Relaxed crystal structures

Dy2O3 (C2/m), relaxed in PBEsol:
{"group": "C2/m", "cell": {"a": 13.812, "b": 3.472, "c": 8.552, "beta": 100.04}, "sites": [["Dy", "4i", 0.635, 0, 0.4868], ["Dy", "4i", 0.6905, 0, 0.1373], ["Dy", "4i", 0.967, 0, 0.1872], ["O", "4i", 0.1284, 0, 0.2831], ["O", "4i", 0.8251, 0, 0.0294], ["O", "4i", 0.7942, 0, 0.376], ["O", "4i", 0.4719, 0, 0.344], ["O", "2b", 0, 0.5, 0]]}

DyOCl (P4/nmm), relaxed in r2SCAN:
{"group": "P4/nmm", "origin": 2, "cell": {"a": 3.877, "c": 6.7}, "sites": [["Dy", "2c", 0.25, 0.25, 0.1668], ["O", "2a", 0.75, 0.25, 0], ["Cl", "2c", 0.25, 0.25, 0.6303]]}

Dy6O8(O2) (C2/m), relaxed in r2SCAN:
{"group": "C2/m", "cell": {"a": 13.417, "b": 3.573, "c": 8.925, "beta": 98.11}, "sites": [["Dy", "4i", 0.636, 0, 0.4822], ["Dy", "4i", 0.6894, 0, 0.1382], ["Dy", "4i", 0.9556, 0, 0.2174], ["O", "4i", 0.1315, 0, 0.2974], ["O", "4i", 0.8297, 0, 0.0251], ["O", "4i", 0.8052, 0, 0.366], ["O", "4i", 0.4749, 0, 0.3582], ["O", "4i", 0.5127, 0, 0.0822]]}
